Relaxed surfaces of Sr19In8N7 (Fm-3m)

Miller indices refer to the conventional cell with roughly a = 15.7 Å. A slab's termination, or an adsorbate's site, needn't be the most stable one. Unless it was free, the lattice is the bulk crystal's, which may come from another functional.

A (111) slab with In2N6Sr15 beyond the crystal's formula (10 In, 13 N and 34 Sr atoms), relaxed in r2SCAN+rVV10:
57
Lattice="11.0022 0 0 -5.5011 9.5282 0 0 0 30.3744" pbc="T T F"
Sr -1.486 7.21 7.556
Sr 0.181 4.052 7.825
Sr 2.082 7.346 7.825
Sr 4.058 4.009 8.201
N -1.617 5.228 9.03
N 0.165 8.315 9.03
N 2.195 5.085 9.156
In 10.893 0.063 9.973
Sr -3.576 6.295 10.29
Sr -1.739 9.478 10.29
Sr -1.848 3.227 10.6
Sr 1.783 9.515 10.6
Sr 0.024 6.338 10.68
Sr 1.718 3.149 10.977
Sr 3.633 6.466 10.977
In 5.572 3.135 11.173
N -2.058 7.54 12.009
N -0.125 4.18 12.34
N 1.819 7.547 12.34
Sr -4.054 8.693 13.063
Sr -2.057 5.472 13.508
Sr -0.266 8.573 13.508
In 3.892 2.322 13.569
In 5.436 4.997 13.569
In 6.976 2.324 13.749
Sr 1.642 5.404 13.768
Sr -0.363 2.309 14.017
Sr 3.32 8.688 14.017
N 0 0 15.187
Sr 2.181 0.84 16.357
Sr 5.864 7.219 16.357
Sr 3.859 4.124 16.606
In -1.475 7.204 16.625
In 0.065 4.531 16.806
In 1.61 7.207 16.806
Sr 5.767 0.955 16.866
Sr 7.558 4.056 16.866
Sr 9.555 0.836 17.312
N 3.682 1.981 18.034
N 5.626 5.349 18.034
N 7.559 1.988 18.366
In -0.07 6.393 19.201
Sr 1.868 3.063 19.398
Sr 3.783 6.379 19.398
Sr 5.477 3.19 19.694
Sr 3.718 0.013 19.774
Sr 7.349 6.302 19.774
Sr 7.24 0.051 20.085
Sr 9.077 3.233 20.085
In -5.392 9.465 20.401
N 3.306 4.444 21.218
N 5.336 1.213 21.344
N 7.118 4.3 21.344
Sr 1.443 5.519 22.174
Sr 3.419 2.182 22.55
Sr 5.321 5.476 22.55
Sr 6.988 2.318 22.819

A (111) slab with In2N6Sr19 beyond the crystal's formula (10 In, 13 N and 38 Sr atoms), relaxed in r2SCAN+rVV10:
61
Lattice="11.0022 0 0 -5.5011 9.5282 0 0 0 30.3744" pbc="T T F"
Sr 5.501 0.993 7.641
Sr 3.611 4.267 7.641
Sr 7.392 4.267 7.641
Sr 0 4.195 7.698
Sr -1.868 7.431 7.698
Sr 1.868 7.431 7.698
N -1.914 5.247 8.946
N 1.914 5.247 8.946
N 0 8.563 8.946
In 0 0 10.562
Sr -1.808 3.181 10.725
Sr 1.808 3.181 10.725
Sr -3.65 6.372 10.725
Sr 0 6.352 10.664
Sr 3.65 6.372 10.725
Sr -1.842 9.503 10.725
Sr 1.842 9.503 10.725
In 5.501 3.176 10.923
N 0 4.177 12.215
N -1.884 7.44 12.215
N 1.884 7.44 12.215
In 3.944 2.277 13.571
In 7.059 2.277 13.571
In 5.501 4.975 13.571
Sr 0 2.092 13.662
Sr -1.806 5.309 13.669
Sr 1.806 5.309 13.669
Sr 0 8.438 13.669
Sr -3.689 8.482 13.662
Sr 3.689 8.482 13.662
N 0 0 15.187
Sr 1.812 1.046 16.712
Sr 9.191 1.046 16.712
Sr 5.501 1.09 16.705
Sr 3.695 4.219 16.705
Sr 7.308 4.219 16.705
Sr 5.501 7.436 16.712
In 0 4.554 16.803
In -1.558 7.251 16.803
In 1.558 7.251 16.803
N 3.618 2.089 18.159
N 7.385 2.089 18.159
N 5.501 5.351 18.159
In 0 6.352 19.451
Sr 3.659 0.025 19.649
Sr 7.343 0.025 19.649
Sr 1.851 3.156 19.649
Sr 9.151 3.156 19.649
Sr 3.693 6.347 19.649
Sr 7.309 6.347 19.649
Sr 5.501 3.176 19.71
In 0 0 19.812
N 5.501 0.966 21.429
N 3.587 4.281 21.429
N 7.416 4.281 21.429
Sr 3.633 2.097 22.677
Sr 7.369 2.097 22.677
Sr -1.89 5.261 22.733
Sr 1.89 5.261 22.733
Sr 5.501 5.333 22.677
Sr 0 8.535 22.733

A (111) slab (8 In, 7 N and 19 Sr atoms), relaxed in RPBE with the first 21 atoms held:
34
Lattice="11.2831 0 0 -5.6415 9.7714 0 0 0 23.0747" pbc="T T F"
Sr 1.895 1.094 6.426
Sr 9.388 1.094 6.426
Sr 5.642 7.583 6.426
Sr 0 4.272 6.497
Sr -1.942 7.635 6.497
Sr 1.942 7.635 6.497
In 5.642 1.356 6.722
In 3.995 4.208 6.722
In 7.288 4.208 6.722
N 0 2.263 7.789
N -3.682 8.64 7.789
N 3.682 8.64 7.789
In 5.642 3.257 9.199
Sr 0 0 9.518
Sr 3.706 0 9.518
Sr 7.577 0 9.518
Sr -1.853 3.209 9.518
Sr 1.853 3.209 9.518
Sr -3.789 6.562 9.518
Sr 3.789 6.562 9.518
In 0 6.514 9.838
N 1.966 1.135 11.159
N 9.317 1.135 11.159
N 5.642 7.501 11.159
N 5.642 3.257 11.502
In -1.587 5.598 12.43
In 1.587 5.598 12.43
In 0 8.347 12.43
Sr 0 2.182 12.579
Sr 3.752 2.166 12.574
Sr 7.531 2.166 12.574
Sr 5.642 5.439 12.574
Sr -3.752 8.68 12.579
Sr 3.752 8.68 12.579

A (111) slab (8 In, 7 N and 19 Sr atoms), relaxed in RPBE with the first 13 atoms held:
34
Lattice="11.2831 0 0 -5.6415 9.7714 0 0 0 23.0747" pbc="T T F"
Sr 0 2.182 8.008
Sr 3.75 2.165 8.012
Sr 7.533 2.165 8.012
Sr 5.642 5.442 8.012
Sr -3.752 8.681 8.008
Sr 3.752 8.681 8.008
In -1.587 5.598 8.146
In 1.587 5.598 8.146
In 0 8.347 8.146
N 5.642 3.257 9.067
N 1.967 1.136 9.45
N 9.316 1.136 9.45
N 5.642 7.5 9.45
Sr 0 0 11.09
Sr -1.847 3.231 11.065
Sr 1.847 3.231 11.065
In 0 6.514 11.08
Sr -3.767 6.556 11.065
Sr 3.767 6.556 11.065
Sr -1.92 9.755 11.065
Sr 1.92 9.755 11.065
In 5.642 3.257 11.267
N 0 2.257 12.805
N -3.687 8.643 12.805
N 3.687 8.643 12.805
In 5.642 1.379 13.796
In 4.015 4.196 13.796
In 7.268 4.196 13.796
Sr 0 4.268 14.1
Sr -1.946 7.638 14.1
Sr 1.946 7.638 14.1
Sr 1.9 1.097 14.153
Sr 9.383 1.097 14.153
Sr 5.642 7.578 14.153

A (111) slab with H added as an adsorbate (1 H, 8 In, 7 N and 19 Sr atoms), relaxed in RPBE with the first 13 atoms held:
35
Lattice="11.2831 0 0 -5.6415 9.7714 0 0 0 23.0747" pbc="T T F"
Sr 0 2.182 8.008
Sr 3.75 2.165 8.012
Sr 7.533 2.165 8.012
Sr 5.642 5.442 8.012
Sr -3.752 8.681 8.008
Sr 3.752 8.681 8.008
In -1.587 5.598 8.146
In 1.587 5.598 8.146
In 0 8.347 8.146
N 5.642 3.257 9.067
N 1.967 1.136 9.45
N 9.316 1.136 9.45
N 5.642 7.5 9.45
Sr 7.572 0.032 11.049
Sr 1.883 3.197 11.049
In 0 6.514 11.023
Sr 7.469 6.542 11.049
Sr 0 0 11.086
Sr -1.787 3.261 11.106
Sr 3.711 6.593 11.106
Sr -1.924 9.689 11.106
In 5.642 3.257 11.264
N 0.067 2.256 12.792
N -3.721 8.585 12.792
N 3.654 8.701 12.792
In 5.649 1.402 13.78
In 4.031 4.178 13.78
In 7.244 4.191 13.78
Sr 1.932 1 14.14
Sr 9.451 1.173 14.14
Sr 0.296 4.325 14.114
Sr -2.044 7.352 14.114
Sr 5.541 7.598 14.14
Sr 1.748 7.865 14.114
H 0 6.514 15.189

A (111) slab with H added as an adsorbate (1 H, 8 In, 7 N and 19 Sr atoms), relaxed in RPBE with the first 21 atoms held:
35
Lattice="11.2831 0 0 -5.6415 9.7714 0 0 0 23.0747" pbc="T T F"
Sr 1.895 1.094 6.426
Sr 9.388 1.094 6.426
Sr 5.642 7.583 6.426
Sr 0 4.272 6.497
Sr -1.942 7.635 6.497
Sr 1.942 7.635 6.497
In 5.642 1.356 6.722
In 3.995 4.208 6.722
In 7.288 4.208 6.722
N 0 2.263 7.789
N -3.682 8.64 7.789
N 3.682 8.64 7.789
In 5.642 3.257 9.199
Sr 0 0 9.518
Sr 3.706 0 9.518
Sr 7.577 0 9.518
Sr -1.853 3.209 9.518
Sr 1.853 3.209 9.518
Sr -3.789 6.562 9.518
Sr 3.789 6.562 9.518
In 0 6.514 9.838
N 1.972 1.138 11.154
N 9.311 1.138 11.154
N 5.642 7.495 11.154
N 5.642 3.257 11.481
In -1.593 5.595 12.458
In 1.593 5.595 12.458
In 0 8.353 12.458
Sr 0 2.138 12.58
Sr 3.768 2.176 12.557
Sr 7.515 2.176 12.557
Sr 5.642 5.42 12.557
Sr -3.79 8.702 12.58
Sr 3.79 8.702 12.58
H 0 0 13.864

A (111) slab with H added as an adsorbate (1 H, 8 In, 7 N and 19 Sr atoms), relaxed in RPBE with the first 13 atoms held:
35
Lattice="11.2831 0 0 -5.6415 9.7714 0 0 0 23.0747" pbc="T T F"
Sr 0 2.182 8.008
Sr 3.75 2.165 8.012
Sr 7.533 2.165 8.012
Sr 5.642 5.442 8.012
Sr -3.752 8.681 8.008
Sr 3.752 8.681 8.008
In -1.587 5.598 8.146
In 1.587 5.598 8.146
In 0 8.347 8.146
N 5.642 3.257 9.067
N 1.967 1.136 9.45
N 9.316 1.136 9.45
N 5.642 7.5 9.45
Sr 0 0 11.066
Sr -1.849 3.227 11.069
Sr 1.849 3.227 11.069
In 0 6.514 11.055
Sr -3.771 6.557 11.069
Sr 3.771 6.557 11.069
Sr -1.922 9.759 11.069
Sr 1.922 9.759 11.069
In 5.642 3.257 11.279
N 0 2.274 12.775
N -3.672 8.634 12.775
N 3.672 8.634 12.775
In 5.642 1.367 13.813
In 4.005 4.202 13.813
In 7.278 4.202 13.813
Sr 0 4.3 14.04
Sr -1.918 7.621 14.04
Sr 1.918 7.621 14.04
Sr 1.854 1.07 14.159
Sr 9.429 1.07 14.159
Sr 5.642 7.631 14.159
H 0 0 15.449

A (111) slab with OH added as an adsorbate (1 H, 8 In, 7 N, 1 O and 19 Sr atoms), relaxed in RPBE with the first 21 atoms held:
36
Lattice="11.2831 0 0 -5.6415 9.7714 0 0 0 23.0747" pbc="T T F"
Sr 1.895 1.094 6.426
Sr 9.388 1.094 6.426
Sr 5.642 7.583 6.426
Sr 0 4.272 6.497
Sr -1.942 7.635 6.497
Sr 1.942 7.635 6.497
In 5.642 1.356 6.722
In 3.995 4.208 6.722
In 7.288 4.208 6.722
N 0 2.263 7.789
N -3.682 8.64 7.789
N 3.682 8.64 7.789
In 5.642 3.257 9.199
Sr 0 0 9.518
Sr 3.706 0 9.518
Sr 7.577 0 9.518
Sr -1.853 3.209 9.518
Sr 1.853 3.209 9.518
Sr -3.789 6.562 9.518
Sr 3.789 6.562 9.518
In 0 6.514 9.838
N 1.978 1.142 11.14
N 9.305 1.142 11.14
N 5.642 7.487 11.139
N 5.642 3.254 11.477
In -1.594 5.593 12.459
In 1.594 5.593 12.459
In 0 8.353 12.46
Sr 0 2.14 12.59
Sr 3.765 2.173 12.553
Sr 7.518 2.173 12.553
Sr 5.642 5.422 12.552
Sr -3.788 8.701 12.591
Sr 3.788 8.701 12.591
O 0 0.001 13.957
H 0 0.003 14.926

A (111) slab with OH added as an adsorbate (1 H, 8 In, 7 N, 1 O and 19 Sr atoms), relaxed in RPBE with the first 13 atoms held:
36
Lattice="11.2831 0 0 -5.6415 9.7714 0 0 0 23.0747" pbc="T T F"
Sr 0 2.182 8.008
Sr 3.75 2.165 8.012
Sr 7.533 2.165 8.012
Sr 5.642 5.442 8.012
Sr -3.752 8.681 8.008
Sr 3.752 8.681 8.008
In -1.587 5.598 8.146
In 1.587 5.598 8.146
In 0 8.347 8.146
N 5.642 3.257 9.067
N 1.967 1.136 9.45
N 9.316 1.136 9.45
N 5.642 7.5 9.45
Sr 0 0 11.07
Sr -1.848 3.224 11.069
Sr 1.845 3.226 11.072
In 0 6.515 11.057
Sr -3.771 6.561 11.071
Sr 3.774 6.559 11.07
Sr -1.926 9.761 11.069
Sr 1.926 9.757 11.071
In 5.644 3.255 11.281
N -0.002 2.275 12.768
N -3.67 8.636 12.767
N 3.673 8.632 12.768
In 5.644 1.363 13.819
In 4.009 4.199 13.82
In 7.281 4.201 13.819
Sr -0.01 4.295 14.04
Sr -1.917 7.632 14.039
Sr 1.926 7.617 14.04
Sr 1.848 1.07 14.175
Sr 9.432 1.065 14.174
Sr 5.645 7.636 14.174
O 0 0 15.544
H -0.002 0.001 16.514

A (111) slab with OH added as an adsorbate (1 H, 8 In, 7 N, 1 O and 19 Sr atoms), relaxed in RPBE with the first 13 atoms held:
36
Lattice="11.2831 0 0 -5.6415 9.7714 0 0 0 23.0747" pbc="T T F"
Sr 0 2.182 8.008
Sr 3.75 2.165 8.012
Sr 7.533 2.165 8.012
Sr 5.642 5.442 8.012
Sr -3.752 8.681 8.008
Sr 3.752 8.681 8.008
In -1.587 5.598 8.146
In 1.587 5.598 8.146
In 0 8.347 8.146
N 5.642 3.257 9.067
N 1.967 1.136 9.45
N 9.316 1.136 9.45
N 5.642 7.5 9.45
Sr 7.576 0.03 11.049
Sr 1.88 3.194 11.049
In 0 6.514 11.045
Sr 7.468 6.546 11.049
Sr 0 0 11.087
Sr -1.789 3.258 11.106
Sr 3.715 6.593 11.106
Sr -1.925 9.692 11.106
In 5.64 3.257 11.262
N 0.062 2.248 12.784
N -3.726 8.594 12.784
N 3.664 8.7 12.784
In 5.655 1.404 13.781
In 4.027 4.173 13.781
In 7.239 4.197 13.781
Sr 1.927 1.003 14.133
Sr 9.451 1.168 14.133
Sr 0.287 4.335 14.107
Sr -2.031 7.355 14.108
Sr 5.546 7.601 14.133
Sr 1.744 7.853 14.107
O 0 6.514 15.373
H 0.001 6.514 16.344

A (100) slab (8 In, 7 N and 19 Sr atoms), relaxed in RPBE with the first 19 atoms held:
34
Lattice="11.2831 0 0 0 11.2831 0 0 0 20.7581" pbc="T T F"
Sr 5.642 2.216 6.096
Sr 2.216 5.642 6.096
Sr 9.067 5.642 6.096
Sr 5.642 9.067 6.096
Sr 1.886 1.886 6.45
Sr 9.397 1.886 6.45
Sr 1.886 9.397 6.45
Sr 9.397 9.397 6.45
N 3.699 3.699 6.592
N 7.585 3.699 6.592
Sr 5.642 5.642 6.55
N 3.699 7.585 6.592
N 7.585 7.585 6.592
N 0 0 6.674
Sr 0 0 9.114
Sr 3.789 3.789 9.07
Sr 7.494 3.789 9.07
Sr 3.789 7.494 9.07
Sr 7.494 7.494 9.07
In 3.957 0 9.156
In 7.326 0 9.156
In 0 3.957 9.156
In 0 7.326 9.156
N 5.642 5.642 9.354
In 5.642 1.586 11.389
In 1.586 5.642 11.389
In 9.697 5.642 11.389
In 5.642 9.697 11.389
Sr 5.642 5.642 11.735
N 0 0 11.75
Sr 1.864 1.864 11.851
Sr 9.419 1.864 11.851
Sr 1.864 9.419 11.851
Sr 9.419 9.419 11.851

A (100) slab with H added as an adsorbate (1 H, 8 In, 7 N and 19 Sr atoms), relaxed in RPBE with the first 15 atoms held:
35
Lattice="11.2831 0 0 0 11.2831 0 0 0 20.7581" pbc="T T F"
Sr 1.862 1.862 6.375
Sr 9.421 1.862 6.375
Sr 1.862 9.421 6.375
Sr 9.421 9.421 6.375
N 0 0 6.495
Sr 5.642 5.642 6.572
In 5.642 1.631 6.773
In 1.631 5.642 6.773
In 9.652 5.642 6.773
In 5.642 9.652 6.773
In 4.022 0 8.964
In 7.261 0 8.964
In 0 4.022 8.964
N 5.642 5.642 9.027
In 0 7.261 8.964
Sr 0 0 9.115
Sr 3.776 3.776 9.183
Sr 7.507 3.776 9.183
Sr 3.776 7.507 9.183
Sr 7.507 7.507 9.183
N 0 0 11.564
N 3.706 3.706 11.667
N 7.577 3.706 11.667
Sr 5.642 5.642 11.686
N 3.706 7.577 11.667
N 7.577 7.577 11.667
Sr 1.969 1.969 11.807
Sr 9.314 1.969 11.807
Sr 1.969 9.314 11.807
Sr 9.314 9.314 11.807
Sr 5.642 2.208 12.179
Sr 2.208 5.642 12.179
Sr 9.075 5.642 12.179
Sr 5.642 9.075 12.179
H 0 0 12.607

A (100) slab with H added as an adsorbate (1 H, 8 In, 7 N and 19 Sr atoms), relaxed in RPBE with the first 15 atoms held:
35
Lattice="11.2831 0 0 0 11.2831 0 0 0 20.7581" pbc="T T F"
Sr 1.862 1.862 6.375
Sr 9.421 1.862 6.375
Sr 1.862 9.421 6.375
Sr 9.421 9.421 6.375
N 0 0 6.495
Sr 5.642 5.642 6.572
In 5.642 1.631 6.773
In 1.631 5.642 6.773
In 9.652 5.642 6.773
In 5.642 9.652 6.773
In 4.022 0 8.964
In 7.261 0 8.964
In 0 4.022 8.964
N 5.642 5.642 9.027
In 0 7.261 8.964
Sr 11.215 11.28 9.132
Sr 7.521 3.746 9.222
Sr 3.783 3.771 9.227
Sr 3.786 7.516 9.224
Sr 7.531 7.529 9.219
N 0.005 0.001 11.581
N 3.714 3.688 11.704
N 7.599 3.687 11.695
Sr 5.672 5.648 11.716
N 3.721 7.604 11.701
N 7.608 7.589 11.692
Sr 1.862 1.887 11.766
Sr 1.879 9.409 11.768
Sr 9.302 1.777 11.92
Sr 9.32 9.488 11.933
Sr 9.105 5.634 12.127
Sr 5.667 2.17 12.185
Sr 2.269 5.649 12.228
Sr 5.688 9.133 12.166
H 7.693 11.273 12.896

A (100) slab with OH added as an adsorbate (1 H, 8 In, 7 N, 1 O and 19 Sr atoms), relaxed in RPBE with the first 15 atoms held:
36
Lattice="11.2831 0 0 0 11.2831 0 0 0 20.7581" pbc="T T F"
Sr 1.862 1.862 6.375
Sr 9.421 1.862 6.375
Sr 1.862 9.421 6.375
Sr 9.421 9.421 6.375
N 0 0 6.495
Sr 5.642 5.642 6.572
In 5.642 1.631 6.773
In 1.631 5.642 6.773
In 9.652 5.642 6.773
In 5.642 9.652 6.773
In 4.022 0 8.964
In 7.261 0 8.964
In 0 4.022 8.964
N 5.642 5.642 9.027
In 0 7.261 8.964
Sr 11.189 0 9.141
Sr 3.782 3.768 9.224
Sr 7.528 3.757 9.229
Sr 3.782 7.515 9.224
Sr 7.528 7.526 9.229
N 11.273 0 11.589
N 3.696 3.681 11.696
N 7.586 3.692 11.702
Sr 5.658 5.642 11.725
N 3.696 7.602 11.696
N 7.586 7.591 11.702
Sr 1.852 1.889 11.758
Sr 1.852 9.394 11.758
Sr 9.276 1.774 11.958
Sr 9.276 9.509 11.958
Sr 5.671 2.141 12.167
Sr 2.25 5.642 12.211
Sr 9.083 5.642 12.153
Sr 5.671 9.142 12.167
O 7.594 0 12.985
H 7.636 0 13.958

A (100) slab (8 In, 7 N and 19 Sr atoms), relaxed in RPBE with the first 15 atoms held:
34
Lattice="11.2831 0 0 0 11.2831 0 0 0 20.7581" pbc="T T F"
Sr 1.862 1.862 6.375
Sr 9.421 1.862 6.375
Sr 1.862 9.421 6.375
Sr 9.421 9.421 6.375
N 0 0 6.495
Sr 5.642 5.642 6.572
In 5.642 1.631 6.773
In 1.631 5.642 6.773
In 9.652 5.642 6.773
In 5.642 9.652 6.773
In 4.022 0 8.964
In 7.261 0 8.964
In 0 4.022 8.964
N 5.642 5.642 9.027
In 0 7.261 8.964
Sr 11.255 0 9.123
Sr 3.765 3.767 9.212
Sr 7.519 3.763 9.214
Sr 3.765 7.516 9.212
Sr 7.519 7.52 9.214
N 11.277 0 11.574
N 3.691 3.694 11.687
N 7.586 3.695 11.689
Sr 5.643 5.642 11.694
N 3.691 7.589 11.687
N 7.586 7.588 11.689
Sr 1.875 1.881 11.814
Sr 9.399 1.88 11.848
Sr 1.875 9.402 11.814
Sr 9.399 9.403 11.848
Sr 5.637 2.217 12.19
Sr 2.219 5.642 12.198
Sr 9.067 5.642 12.188
Sr 5.637 9.066 12.19

A (111) slab with N added as an adsorbate (8 In, 8 N and 19 Sr atoms), relaxed in RPBE with the first 13 atoms held:
35
Lattice="11.2831 0 0 -5.6415 9.7714 0 0 0 23.0747" pbc="T T F"
Sr 0 2.182 8.008
Sr 3.75 2.165 8.012
Sr 7.533 2.165 8.012
Sr 5.642 5.442 8.012
Sr -3.752 8.681 8.008
Sr 3.752 8.681 8.008
In -1.587 5.598 8.146
In 1.587 5.598 8.146
In 0 8.347 8.146
N 5.642 3.257 9.067
N 1.967 1.136 9.45
N 9.316 1.136 9.45
N 5.642 7.5 9.45
Sr 3.703 0.099 11.01
In -0.045 6.518 11.006
Sr 0.012 0.063 11.091
Sr 9.267 3.125 11.109
Sr 3.965 6.485 11.055
Sr -3.666 6.685 11.091
Sr 1.941 9.503 11.106
In 5.57 3.165 11.238
Sr 1.732 3.446 11.305
N -0.327 2.166 12.809
N 3.749 8.384 12.819
N -3.6 8.799 12.78
In 5.688 1.353 13.64
N 2.138 4.248 13.801
In 7.193 4.399 13.816
Sr 2.131 6.862 14.02
Sr 1.837 1.458 14.108
In 4.262 4.147 14.111
Sr -1.746 8.016 14.091
Sr 9.226 0.854 14.155
Sr -0.296 4.205 14.189
Sr 5.809 7.723 14.163

A (111) slab with N added as an adsorbate (8 In, 8 N and 19 Sr atoms), relaxed in RPBE with the first 21 atoms held:
35
Lattice="11.2831 0 0 -5.6415 9.7714 0 0 0 23.0747" pbc="T T F"
Sr 1.895 1.094 6.426
Sr 9.388 1.094 6.426
Sr 5.642 7.583 6.426
Sr 0 4.272 6.497
Sr -1.942 7.635 6.497
Sr 1.942 7.635 6.497
In 5.642 1.356 6.722
In 3.995 4.208 6.722
In 7.288 4.208 6.722
N 0 2.263 7.789
N -3.682 8.64 7.789
N 3.682 8.64 7.789
In 5.642 3.257 9.199
Sr 0 0 9.518
Sr 3.706 0 9.518
Sr 7.577 0 9.518
Sr -1.853 3.209 9.518
Sr 1.853 3.209 9.518
Sr -3.789 6.562 9.518
Sr 3.789 6.562 9.518
In 0 6.514 9.838
N 2.096 1.211 10.967
N 9.188 1.211 10.967
N 5.642 7.352 10.968
N 5.642 3.259 11.437
In -1.583 5.601 12.441
In 1.583 5.601 12.441
In 0 8.341 12.443
Sr 3.734 2.155 12.5
Sr 7.549 2.155 12.5
Sr 5.642 5.461 12.501
Sr 0 2.089 12.666
Sr -3.832 8.727 12.667
Sr 3.832 8.727 12.667
N 0 0 13.631

A (111) slab with N added as an adsorbate (8 In, 8 N and 19 Sr atoms), relaxed in RPBE with the first 13 atoms held:
35
Lattice="11.2831 0 0 -5.6415 9.7714 0 0 0 23.0747" pbc="T T F"
Sr 0 2.182 8.008
Sr 3.75 2.165 8.012
Sr 7.533 2.165 8.012
Sr 5.642 5.442 8.012
Sr -3.752 8.681 8.008
Sr 3.752 8.681 8.008
In -1.587 5.598 8.146
In 1.587 5.598 8.146
In 0 8.347 8.146
N 5.642 3.257 9.067
N 1.967 1.136 9.45
N 9.316 1.136 9.45
N 5.642 7.5 9.45
In 0 6.514 10.859
Sr 0.001 -0.001 11.061
Sr -1.84 3.217 11.068
Sr 1.842 3.217 11.067
Sr -3.776 6.568 11.066
Sr 3.777 6.568 11.067
Sr -1.935 9.758 11.066
Sr 1.936 9.757 11.068
In 5.643 3.256 11.263
N 0.001 2.278 12.734
N -3.666 8.631 12.733
N 3.669 8.631 12.734
N 0.004 6.512 13.117
In 5.645 1.397 13.804
In 4.035 4.185 13.804
In 7.254 4.185 13.804
Sr 1.891 1.089 14.105
Sr 9.395 1.09 14.106
Sr 5.644 7.589 14.105
Sr 0.004 4.321 14.159
Sr -1.896 7.609 14.155
Sr 1.901 7.608 14.159

A (111) slab (8 In, 7 N and 19 Sr atoms), relaxed in RPBE with the first 13 atoms held:
34
Lattice="11.2831 0 0 -5.6415 9.7714 0 0 0 23.0747" pbc="T T F"
Sr 0 2.182 8.008
Sr 3.75 2.165 8.012
Sr 7.533 2.165 8.012
Sr 5.642 5.442 8.012
Sr -3.752 8.681 8.008
Sr 3.752 8.681 8.008
In -1.587 5.598 8.146
In 1.587 5.598 8.146
In 0 8.347 8.146
N 5.642 3.257 9.067
N 1.967 1.136 9.45
N 9.316 1.136 9.45
N 5.642 7.5 9.45
Sr 0.002 0.001 11.085
Sr -1.846 3.226 11.063
Sr 1.842 3.238 11.07
In 0 6.515 11.081
Sr -3.757 6.56 11.064
Sr 3.777 6.556 11.061
Sr 1.921 9.744 11.066
Sr -1.923 9.762 11.064
In 5.649 3.247 11.271
N -0.006 2.252 12.802
N -3.679 8.647 12.8
N 3.695 8.63 12.797
In 5.643 1.364 13.8
In 4.02 4.187 13.789
In 7.277 4.181 13.789
Sr 9.382 1.084 14.15
Sr -0.031 4.26 14.105
Sr 1.966 7.603 14.092
Sr 5.657 7.57 14.148
Sr -1.925 7.661 14.092
Sr 1.894 1.102 14.155

A (100) slab with N added as an adsorbate (8 In, 8 N and 19 Sr atoms), relaxed in RPBE with the first 19 atoms held:
35
Lattice="11.2831 0 0 0 11.2831 0 0 0 20.7581" pbc="T T F"
Sr 5.642 2.216 6.096
Sr 2.216 5.642 6.096
Sr 9.067 5.642 6.096
Sr 5.642 9.067 6.096
Sr 1.886 1.886 6.45
Sr 9.397 1.886 6.45
Sr 1.886 9.397 6.45
Sr 9.397 9.397 6.45
N 3.699 3.699 6.592
N 7.585 3.699 6.592
Sr 5.642 5.642 6.55
N 3.699 7.585 6.592
N 7.585 7.585 6.592
N 0 0 6.674
Sr 0 0 9.114
Sr 3.789 3.789 9.07
Sr 7.494 3.789 9.07
Sr 3.789 7.494 9.07
Sr 7.494 7.494 9.07
In 7.266 0.023 8.949
In 0.069 4.028 8.859
In 11.212 7.25 8.858
In 4.015 11.264 8.951
N 5.642 5.641 9.34
In 5.399 1.547 11.344
In 9.787 5.175 11.31
In 1.496 6.094 11.306
In 5.886 9.738 11.341
Sr 5.643 5.641 11.715
N 0.344 0.589 11.815
N 10.938 10.679 11.814
Sr 9.14 1.201 11.879
Sr 1.495 2.632 11.887
Sr 9.787 8.637 11.889
Sr 2.143 10.069 11.874

A (100) slab (8 In, 7 N and 19 Sr atoms), relaxed in RPBE with the first 19 atoms held:
34
Lattice="11.2831 0 0 0 11.2831 0 0 0 20.7581" pbc="T T F"
Sr 5.642 2.216 6.096
Sr 2.216 5.642 6.096
Sr 9.067 5.642 6.096
Sr 5.642 9.067 6.096
Sr 1.886 1.886 6.45
Sr 9.397 1.886 6.45
Sr 1.886 9.397 6.45
Sr 9.397 9.397 6.45
N 3.699 3.699 6.592
N 7.585 3.699 6.592
Sr 5.642 5.642 6.55
N 3.699 7.585 6.592
N 7.585 7.585 6.592
N 0 0 6.674
Sr 0 0 9.114
Sr 3.789 3.789 9.07
Sr 7.494 3.789 9.07
Sr 3.789 7.494 9.07
Sr 7.494 7.494 9.07
In 7.2 0.073 8.873
In 0.074 4.073 8.869
In 11.206 7.198 8.874
In 4.072 11.208 8.871
N 5.642 5.642 9.342
In 5.238 1.521 11.381
In 9.758 5.238 11.384
In 1.527 6.034 11.379
In 6.034 9.755 11.382
Sr 5.638 5.64 11.72
N 11.277 11.275 11.742
Sr 8.866 1.087 11.874
Sr 1.089 2.418 11.876
Sr 10.193 8.867 11.873
Sr 2.414 10.196 11.876
